Relaxed structures from a DFT study of Nb on Ru's site at the prismatic ⟨a⟩ edge dislocation in Ru (P63/mmc)

They can include metastable forms and reference structures, such as a clean host or a free molecule. Learned potentials proposed many of the starting structures, and made any amorphous part.

The defect in the dipole's cell (NbRu647), relaxed in PBEsol with the first 422 atoms held:
648
Lattice="36.5623 0 0 1.2785 27.9945 0 0 0 8.4954" pbc="T T T"
Ru 24.765 1.202 0.001
Ru 27.54 1.221 0.001
Ru 21.99 1.262 0.001
Ru 30.333 1.317 0.001
Ru 19.19 1.385 0.001
Ru 33.139 1.44 0.001
Ru 16.396 1.511 0.001
Ru 13.59 1.647 0.001
Ru 35.95 1.571 0.001
Ru 2.203 1.706 0.001
Ru 5.069 1.844 0.001
Ru 10.767 1.772 0.001
Ru 7.897 1.909 0.001
Ru 26.142 3.534 0.001
Ru 20.654 3.629 0.001
Ru 23.401 3.554 0.001
Ru 28.887 3.576 0.001
Ru 17.89 3.741 0.001
Ru 31.65 3.666 0.001
Ru 34.426 3.784 0.001
Ru 0.657 3.914 0.001
Ru 15.121 3.865 0.001
Ru 12.313 3.998 0.001
Ru 3.474 4.056 0.001
Ru 9.509 4.143 0.001
Ru 6.395 4.243 0.001
Ru 22.066 5.915 0.001
Ru 24.777 5.869 0.001
Ru 27.488 5.876 0.001
Ru 30.207 5.932 0.001
Ru 19.352 6 0.001
Ru 32.933 6.026 0.001
Ru 16.627 6.112 0.001
Ru 35.669 6.143 0.001
Ru 13.882 6.231 0.001
Ru 1.887 6.271 0.001
Ru 4.671 6.44 0
Ru 8.126 6.424 0.002
Ru 11.076 6.373 0.001
Ru 20.774 8.295 0.001
Ru 18.115 8.397 0.001
Ru 34.137 8.417 0.001
Ru 15.479 8.521 0.001
Ru 36.764 8.554 0.001
Ru 2.775 8.739 0.001
Ru 12.884 8.674 0.001
Ru 5.314 8.927 0
Ru 10.343 8.872 0.001
Ru 7.816 8.973 0
Ru 16.89 10.828 0.001
Ru 1.378 11.002 0.001
Ru 14.286 10.968 0.001
Ru 11.699 11.111 0
Ru 3.963 11.15 0
Ru 9.12 11.232 0
Ru 6.54 11.268 0
Ru 15.657 13.281 0.001
Ru 2.6 13.446 0.001
Ru 13.059 13.422 0.001
Ru 10.453 13.534 0
Ru 5.211 13.555 0
Ru 7.834 13.588 0
Ru 14.404 15.726 0.001
Ru 3.868 15.844 0.001
Ru 11.784 15.834 0.001
Ru 6.508 15.903 0
Ru 9.151 15.898 0
Ru 15.769 18.034 0.001
Ru 2.503 18.141 0.001
Ru 13.133 18.141 0.001
Ru 5.159 18.216 0.001
Ru 7.822 18.243 0
Ru 10.483 18.217 0.001
Ru 17.189 20.329 0.001
Ru 1.092 20.422 0.001
Ru 14.523 20.439 0.001
Ru 3.776 20.514 0.001
Ru 11.845 20.524 0.001
Ru 6.469 20.566 0.001
Ru 9.158 20.57 0.001
Ru 15.982 22.708 0.001
Ru 2.343 22.786 0.001
Ru 13.249 22.813 0.001
Ru 5.077 22.868 0.001
Ru 7.804 22.904 0.001
Ru 10.526 22.884 0.001
Ru 20.261 24.809 0.001
Ru 17.467 24.945 0.001
Ru 34.643 24.894 0.001
Ru 37.432 25.022 0.001
Ru 3.651 25.136 0.001
Ru 14.694 25.067 0.001
Ru 6.417 25.216 0.001
Ru 9.171 25.229 0.001
Ru 11.925 25.176 0.001
Ru 21.782 27.03 0.001
Ru 30.282 26.962 0.001
Ru 33.114 27.098 0.001
Ru 18.981 27.157 0.001
Ru 35.924 27.229 0.001
Ru 16.175 27.292 0.001
Ru 2.173 27.36 0.001
Ru 13.38 27.418 0.001
Ru 4.981 27.483 0.001
Ru 10.567 27.534 0.001
Ru 7.786 27.562 0.001
Ru 26.152 0.435 2.125
Ru 23.372 0.461 2.125
Ru 28.958 0.516 2.125
Ru 20.559 0.578 2.125
Ru 31.766 0.639 2.125
Ru 17.763 0.703 2.125
Ru 14.957 0.839 2.125
Ru 34.579 0.771 2.125
Ru 0.827 0.902 2.125
Ru 3.659 1.037 2.125
Ru 12.157 0.965 2.125
Ru 6.496 1.134 2.125
Ru 9.307 1.102 2.125
Ru 22.014 2.82 2.125
Ru 24.768 2.768 2.125
Ru 27.522 2.782 2.125
Ru 19.245 2.928 2.125
Ru 30.288 2.863 2.125
Ru 16.472 3.05 2.125
Ru 33.07 2.978 2.125
Ru 35.86 3.106 2.125
Ru 2.108 3.243 2.125
Ru 13.678 3.187 2.125
Ru 10.872 3.315 2.124
Ru 4.968 3.399 2.125
Ru 7.934 3.515 2.124
Ru 23.413 5.112 2.125
Ru 26.134 5.093 2.125
Ru 28.861 5.13 2.125
Ru 20.689 5.183 2.125
Ru 31.595 5.213 2.125
Ru 17.957 5.288 2.125
Ru 34.339 5.323 2.125
Ru 0.541 5.446 2.125
Ru 15.217 5.404 2.125
Ru 12.43 5.527 2.125
Ru 3.346 5.568 2.125
Ru 6.318 5.638 2.125
Ru 9.603 5.611 2.124
Ru 22.092 7.472 2.125
Ru 19.414 7.556 2.125
Ru 16.748 7.666 2.125
Ru 35.508 7.695 2.125
Ru 1.57 7.84 2.125
Ru 14.112 7.795 2.125
Ru 4.108 8.04 2.125
Ru 6.596 8.019 2.122
Ru 11.534 7.96 2.124
Ru 9.025 8.075 2.125
Ru 18.169 9.961 2.125
Ru 15.552 10.085 2.125
Ru 36.681 10.11 2.125
Ru 12.957 10.219 2.124
Ru 2.706 10.267 2.124
Ru 5.28 10.43 2.124
Ru 10.38 10.374 2.124
Ru 7.823 10.495 2.124
Ru 16.926 12.399 2.125
Ru 14.328 12.541 2.125
Ru 1.331 12.571 2.125
Ru 3.927 12.704 2.124
Ru 11.735 12.678 2.124
Ru 6.529 12.803 2.124
Ru 9.135 12.777 2.124
Ru 15.679 14.852 2.125
Ru 2.579 14.997 2.124
Ru 13.073 14.981 2.124
Ru 5.198 15.096 2.124
Ru 7.83 15.126 2.124
Ru 10.457 15.081 2.124
Ru 14.427 17.294 2.125
Ru 3.847 17.399 2.124
Ru 11.796 17.395 2.124
Ru 6.497 17.454 2.124
Ru 9.149 17.451 2.124
Ru 15.822 19.598 2.125
Ru 2.46 19.695 2.125
Ru 13.163 19.7 2.124
Ru 5.136 19.769 2.124
Ru 7.815 19.795 2.124
Ru 10.493 19.772 2.124
Ru 17.312 21.883 2.125
Ru 1.005 21.973 2.125
Ru 14.585 21.995 2.125
Ru 3.73 22.066 2.125
Ru 6.45 22.121 2.124
Ru 9.16 22.127 2.124
Ru 11.872 22.081 2.124
Ru 18.818 24.131 2.125
Ru 36.076 24.216 2.125
Ru 2.289 24.333 2.125
Ru 16.049 24.255 2.125
Ru 5.052 24.422 2.124
Ru 10.537 24.442 2.125
Ru 13.284 24.367 2.125
Ru 7.796 24.463 2.124
Ru 20.35 26.348 2.125
Ru 34.553 26.429 2.125
Ru 17.544 26.485 2.125
Ru 14.748 26.611 2.125
Ru 37.363 26.559 2.125
Ru 3.606 26.682 2.125
Ru 11.949 26.733 2.125
Ru 6.4 26.777 2.125
Ru 9.174 26.795 2.124
Ru 24.765 1.202 4.249
Ru 27.54 1.221 4.249
Ru 21.99 1.262 4.249
Ru 30.333 1.317 4.249
Ru 19.19 1.385 4.249
Ru 33.139 1.44 4.249
Ru 16.396 1.511 4.249
Ru 13.59 1.647 4.249
Ru 35.95 1.571 4.249
Ru 2.203 1.706 4.249
Ru 5.069 1.844 4.248
Ru 10.767 1.772 4.249
Ru 7.897 1.909 4.248
Ru 26.142 3.534 4.249
Ru 20.654 3.629 4.249
Ru 23.401 3.554 4.249
Ru 28.887 3.576 4.249
Ru 17.89 3.741 4.249
Ru 31.65 3.666 4.249
Ru 34.426 3.784 4.249
Ru 0.657 3.914 4.249
Ru 15.121 3.864 4.249
Ru 12.313 3.998 4.249
Ru 3.474 4.056 4.248
Ru 9.509 4.143 4.249
Ru 6.395 4.243 4.249
Ru 22.066 5.915 4.249
Ru 24.777 5.869 4.249
Ru 27.488 5.876 4.249
Ru 30.207 5.932 4.249
Ru 19.352 6 4.249
Ru 32.933 6.026 4.249
Ru 16.627 6.112 4.249
Ru 35.669 6.143 4.249
Ru 13.882 6.231 4.248
Ru 1.887 6.271 4.248
Ru 4.671 6.439 4.248
Ru 8.126 6.424 4.25
Ru 11.076 6.373 4.249
Ru 20.774 8.295 4.249
Ru 18.115 8.397 4.249
Ru 34.137 8.417 4.249
Ru 15.479 8.521 4.249
Ru 36.764 8.554 4.249
Ru 2.775 8.739 4.248
Ru 12.884 8.674 4.248
Ru 5.314 8.927 4.248
Ru 10.343 8.872 4.249
Ru 7.816 8.973 4.247
Ru 16.89 10.828 4.249
Ru 1.378 11.002 4.248
Ru 14.286 10.968 4.249
Ru 11.699 11.111 4.248
Ru 3.963 11.15 4.248
Ru 9.12 11.232 4.248
Ru 6.54 11.268 4.248
Ru 15.657 13.281 4.249
Ru 2.6 13.446 4.248
Ru 13.059 13.422 4.248
Ru 10.453 13.534 4.248
Ru 5.211 13.555 4.248
Ru 7.834 13.588 4.248
Ru 14.404 15.726 4.248
Ru 3.868 15.844 4.248
Ru 11.784 15.834 4.248
Ru 6.508 15.903 4.248
Ru 9.151 15.898 4.248
Ru 15.769 18.034 4.249
Ru 2.503 18.141 4.248
Ru 13.133 18.141 4.248
Ru 5.159 18.216 4.248
Ru 7.822 18.243 4.248
Ru 10.483 18.217 4.248
Ru 17.189 20.329 4.249
Ru 1.092 20.422 4.249
Ru 14.523 20.439 4.248
Ru 3.776 20.514 4.248
Ru 11.845 20.524 4.248
Ru 6.469 20.566 4.248
Ru 9.158 20.57 4.248
Ru 15.982 22.708 4.249
Ru 2.343 22.786 4.249
Ru 13.249 22.813 4.248
Ru 5.077 22.868 4.248
Ru 7.804 22.904 4.248
Ru 10.526 22.884 4.248
Ru 20.261 24.809 4.249
Ru 17.467 24.945 4.249
Ru 34.643 24.894 4.249
Ru 37.432 25.022 4.249
Ru 3.651 25.136 4.249
Ru 14.694 25.067 4.249
Ru 6.417 25.216 4.248
Ru 9.171 25.229 4.248
Ru 11.925 25.176 4.248
Ru 21.782 27.03 4.249
Ru 30.282 26.962 4.249
Ru 33.114 27.098 4.249
Ru 18.981 27.157 4.249
Ru 35.924 27.229 4.249
Ru 16.175 27.292 4.249
Ru 2.173 27.36 4.249
Ru 13.38 27.418 4.249
Ru 4.981 27.483 4.249
Ru 10.567 27.534 4.248
Ru 7.786 27.562 4.248
Ru 26.152 0.435 6.373
Ru 23.372 0.461 6.373
Ru 28.958 0.516 6.373
Ru 20.559 0.578 6.373
Ru 31.766 0.639 6.373
Ru 17.763 0.703 6.373
Ru 14.957 0.839 6.372
Ru 34.579 0.771 6.373
Ru 0.827 0.902 6.372
Ru 3.659 1.037 6.372
Ru 12.157 0.965 6.373
Ru 6.496 1.134 6.372
Ru 9.307 1.102 6.372
Ru 22.014 2.82 6.373
Ru 24.768 2.768 6.373
Ru 27.522 2.782 6.373
Ru 19.245 2.928 6.373
Ru 30.288 2.863 6.373
Ru 16.472 3.05 6.373
Ru 33.07 2.978 6.373
Ru 35.86 3.106 6.372
Ru 2.108 3.243 6.372
Ru 13.678 3.187 6.373
Ru 10.872 3.315 6.372
Ru 4.968 3.399 6.372
Ru 7.934 3.515 6.372
Ru 23.413 5.112 6.373
Ru 26.134 5.093 6.373
Ru 28.861 5.13 6.373
Ru 20.689 5.183 6.373
Ru 31.595 5.213 6.373
Ru 17.957 5.288 6.373
Ru 34.339 5.323 6.372
Ru 0.541 5.446 6.372
Ru 15.217 5.404 6.373
Ru 12.43 5.527 6.373
Ru 3.346 5.568 6.373
Ru 6.318 5.638 6.373
Ru 9.602 5.611 6.372
Ru 22.092 7.472 6.373
Ru 19.414 7.556 6.373
Ru 16.748 7.666 6.373
Ru 35.508 7.695 6.373
Ru 1.57 7.84 6.373
Ru 14.112 7.795 6.372
Ru 4.108 8.04 6.372
Ru 6.596 8.019 6.37
Ru 11.534 7.96 6.372
Ru 9.025 8.075 6.372
Ru 18.169 9.961 6.373
Ru 15.552 10.085 6.372
Ru 36.681 10.11 6.372
Ru 12.957 10.219 6.372
Ru 2.706 10.267 6.372
Ru 5.28 10.43 6.371
Ru 10.38 10.374 6.372
Ru 7.823 10.495 6.371
Ru 16.926 12.399 6.372
Ru 14.328 12.541 6.372
Ru 1.331 12.571 6.372
Ru 3.927 12.704 6.372
Ru 11.735 12.678 6.372
Ru 6.529 12.803 6.371
Ru 9.135 12.777 6.371
Ru 15.679 14.852 6.372
Ru 2.579 14.997 6.372
Ru 13.073 14.981 6.372
Ru 5.198 15.096 6.371
Ru 7.83 15.126 6.372
Ru 10.457 15.081 6.371
Ru 14.427 17.294 6.372
Ru 3.847 17.399 6.372
Ru 11.796 17.395 6.372
Ru 6.497 17.454 6.372
Ru 9.149 17.451 6.372
Ru 15.822 19.598 6.372
Ru 2.46 19.695 6.372
Ru 13.163 19.7 6.372
Ru 5.136 19.769 6.372
Ru 7.815 19.795 6.372
Ru 10.493 19.772 6.372
Ru 17.312 21.883 6.372
Ru 1.005 21.973 6.372
Ru 14.585 21.995 6.372
Ru 3.73 22.066 6.372
Ru 6.45 22.121 6.372
Ru 9.16 22.127 6.372
Ru 11.872 22.081 6.372
Ru 18.818 24.131 6.372
Ru 36.076 24.216 6.373
Ru 2.289 24.333 6.372
Ru 16.049 24.255 6.372
Ru 5.052 24.422 6.372
Ru 10.537 24.442 6.372
Ru 13.284 24.367 6.372
Ru 7.796 24.463 6.372
Ru 20.35 26.348 6.372
Ru 34.553 26.429 6.373
Ru 17.544 26.485 6.372
Ru 14.748 26.611 6.372
Ru 37.363 26.559 6.372
Ru 3.606 26.682 6.372
Ru 11.949 26.733 6.372
Ru 6.4 26.777 6.372
Ru 9.174 26.795 6.372
Ru 23.444 8.224 0.002
Ru 26.123 8.199 0.001
Ru 28.802 8.227 0.001
Ru 31.478 8.304 0.002
Ru 24.786 10.539 0
Ru 27.44 10.542 0.002
Ru 22.142 10.6 0.001
Ru 30.09 10.594 0.001
Ru 19.509 10.7 0.001
Ru 32.725 10.706 0.001
Ru 35.343 10.842 0.001
Ru 23.477 12.912 0.002
Ru 28.739 12.896 -0.001
Ru 20.862 13.013 0.002
Ru 31.356 13.003 0.002
Ru 18.256 13.142 0.001
Ru 33.964 13.141 0.001
Ru 36.562 13.297 0.001
Ru 24.803 15.221 0.004
Ru 22.197 15.315 0.001
Ru 30.003 15.302 0.004
Ru 32.605 15.431 0.001
Ru 19.606 15.451 0.001
Ru 17.009 15.595 0.001
Ru 35.2 15.591 0
Ru 1.246 15.732 0.001
Ru 23.545 17.62 0.001
Ru 31.235 17.739 0.001
Ru 20.97 17.775 0
Ru 18.382 17.909 0.002
Ru 33.821 17.893 0
Ru 36.43 18.025 0.002
Ru 24.895 19.944 0.003
Ru 22.389 20.028 0.001
Ru 27.329 19.967 -0.001
Ru 29.828 19.973 0.004
Ru 19.819 20.2 0
Ru 32.368 20.163 0.001
Ru 34.993 20.306 0.001
Ru 24.345 22.399 0.001
Ru 27.657 22.352 0.003
Ru 30.602 22.44 0
Ru 21.511 22.468 0.001
Ru 18.722 22.592 0.001
Ru 33.403 22.555 0.001
Ru 36.164 22.677 0.001
Ru 26.025 24.475 0.002
Ru 28.977 24.608 0
Ru 23.062 24.681 0.001
Ru 31.838 24.759 0.002
Ru 24.634 26.89 0.001
Ru 27.444 26.865 0.001
Ru 24.78 7.426 2.125
Ru 27.47 7.429 2.125
Ru 30.161 7.484 2.125
Ru 32.847 7.575 2.125
Ru 26.114 9.748 2.125
Ru 23.454 9.78 2.125
Ru 28.78 9.776 2.125
Ru 20.803 9.853 2.125
Ru 31.433 9.86 2.125
Ru 34.069 9.973 2.125
Ru 24.783 12.087 2.125
Ru 27.43 12.092 2.125
Ru 30.069 12.145 2.125
Ru 22.149 12.159 2.125
Ru 19.532 12.268 2.125
Ru 32.693 12.267 2.125
Ru 35.298 12.409 2.125
Ru 26.083 14.385 2.126
Ru 28.742 14.421 2.126
Ru 23.479 14.459 2.125
Ru 20.872 14.569 2.125
Ru 31.337 14.557 2.125
Ru 18.277 14.712 2.125
Ru 33.939 14.702 2.125
Ru 36.535 14.86 2.125
Nb 27.394 16.717 2.125
Ru 24.789 16.754 2.125
Ru 22.225 16.883 2.125
Ru 29.994 16.852 2.126
Ru 19.648 17.024 2.125
Ru 32.565 17.002 2.125
Ru 17.043 17.166 2.125
Ru 35.154 17.158 2.125
Ru 1.214 17.294 2.125
Ru 23.577 19.114 2.125
Ru 26.103 19.063 2.126
Ru 28.613 19.11 2.125
Ru 21.042 19.318 2.125
Ru 31.165 19.263 2.125
Ru 33.737 19.449 2.125
Ru 18.454 19.473 2.125
Ru 36.363 19.582 2.125
Ru 22.87 21.618 2.125
Ru 25.858 21.613 2.123
Ru 29.287 21.577 2.126
Ru 32.059 21.735 2.125
Ru 20.058 21.764 2.125
Ru 34.836 21.857 2.125
Ru 27.574 23.759 2.125
Ru 24.428 23.856 2.125
Ru 21.628 23.994 2.125
Ru 30.466 23.951 2.125
Ru 33.288 24.086 2.125
Ru 26.047 26.085 2.125
Ru 23.172 26.224 2.125
Ru 28.872 26.16 2.125
Ru 31.741 26.297 2.125
Ru 23.444 8.224 4.249
Ru 26.122 8.199 4.25
Ru 28.802 8.227 4.25
Ru 31.478 8.304 4.249
Ru 24.787 10.539 4.25
Ru 27.44 10.542 4.249
Ru 22.142 10.6 4.25
Ru 30.09 10.594 4.25
Ru 19.509 10.7 4.249
Ru 32.725 10.706 4.25
Ru 35.343 10.842 4.249
Ru 23.477 12.912 4.249
Ru 20.862 13.013 4.249
Ru 31.356 13.003 4.249
Ru 18.256 13.142 4.249
Ru 33.964 13.141 4.249
Ru 36.562 13.297 4.249
Ru 24.803 15.221 4.247
Ru 22.197 15.315 4.249
Ru 30.003 15.302 4.246
Ru 32.605 15.431 4.249
Ru 19.606 15.451 4.25
Ru 17.009 15.595 4.248
Ru 35.2 15.591 4.25
Ru 1.246 15.732 4.248
Ru 23.545 17.62 4.249
Ru 31.235 17.739 4.25
Ru 18.382 17.909 4.248
Ru 33.821 17.892 4.25
Ru 36.43 18.024 4.248
Ru 24.895 19.944 4.247
Ru 29.828 19.973 4.246
Ru 19.819 20.2 4.25
Ru 32.368 20.163 4.249
Ru 34.993 20.306 4.249
Ru 24.346 22.399 4.25
Ru 27.656 22.352 4.247
Ru 30.603 22.441 4.25
Ru 21.511 22.468 4.249
Ru 18.722 22.591 4.249
Ru 33.403 22.555 4.249
Ru 36.164 22.677 4.249
Ru 26.025 24.476 4.249
Ru 28.977 24.608 4.25
Ru 23.062 24.681 4.25
Ru 31.838 24.759 4.248
Ru 24.634 26.891 4.249
Ru 27.444 26.865 4.249
Ru 26.104 12.864 4.252
Ru 28.739 12.896 4.252
Ru 27.404 15.18 4.277
Ru 26.096 17.518 4.272
Ru 28.663 17.591 4.273
Ru 20.97 17.775 4.25
Ru 22.389 20.028 4.25
Ru 27.329 19.967 4.253
Ru 24.779 7.425 6.373
Ru 27.47 7.43 6.373
Ru 30.162 7.484 6.373
Ru 32.846 7.576 6.373
Ru 23.453 9.777 6.373
Ru 26.115 9.753 6.373
Ru 28.779 9.781 6.373
Ru 20.803 9.853 6.373
Ru 31.434 9.857 6.373
Ru 34.07 9.974 6.373
Ru 24.782 12.093 6.373
Ru 27.429 12.092 6.373
Ru 22.15 12.16 6.373
Ru 30.071 12.152 6.373
Ru 19.532 12.267 6.373
Ru 32.691 12.268 6.373
Ru 35.299 12.409 6.372
Ru 26.087 14.406 6.373
Ru 28.739 14.443 6.373
Ru 23.479 14.458 6.373
Ru 20.874 14.57 6.373
Ru 31.337 14.554 6.373
Ru 18.277 14.712 6.373
Ru 33.936 14.704 6.373
Ru 36.535 14.86 6.373
Ru 27.39 16.741 6.373
Ru 24.803 16.751 6.373
Ru 29.979 16.844 6.373
Ru 22.229 16.881 6.373
Ru 19.645 17.024 6.373
Ru 32.562 16.999 6.373
Ru 17.044 17.166 6.373
Ru 35.157 17.158 6.373
Ru 1.213 17.294 6.372
Ru 26.109 19.043 6.373
Ru 23.585 19.118 6.373
Ru 28.618 19.094 6.373
Ru 21.045 19.316 6.373
Ru 31.16 19.264 6.373
Ru 33.734 19.447 6.373
Ru 18.454 19.472 6.373
Ru 36.363 19.582 6.373
Ru 22.87 21.618 6.372
Ru 25.837 21.594 6.373
Ru 29.282 21.568 6.373
Ru 32.057 21.731 6.373
Ru 20.057 21.764 6.373
Ru 34.835 21.857 6.373
Ru 27.569 23.755 6.372
Ru 24.431 23.855 6.372
Ru 21.626 23.995 6.372
Ru 30.469 23.951 6.373
Ru 33.286 24.087 6.373
Ru 26.047 26.084 6.373
Ru 23.172 26.224 6.372
Ru 28.872 26.159 6.373
Ru 31.74 26.295 6.373
Ru 26.104 12.864 8.494
Ru 27.404 15.18 8.469
Ru 26.096 17.519 8.476
Ru 28.664 17.592 8.472
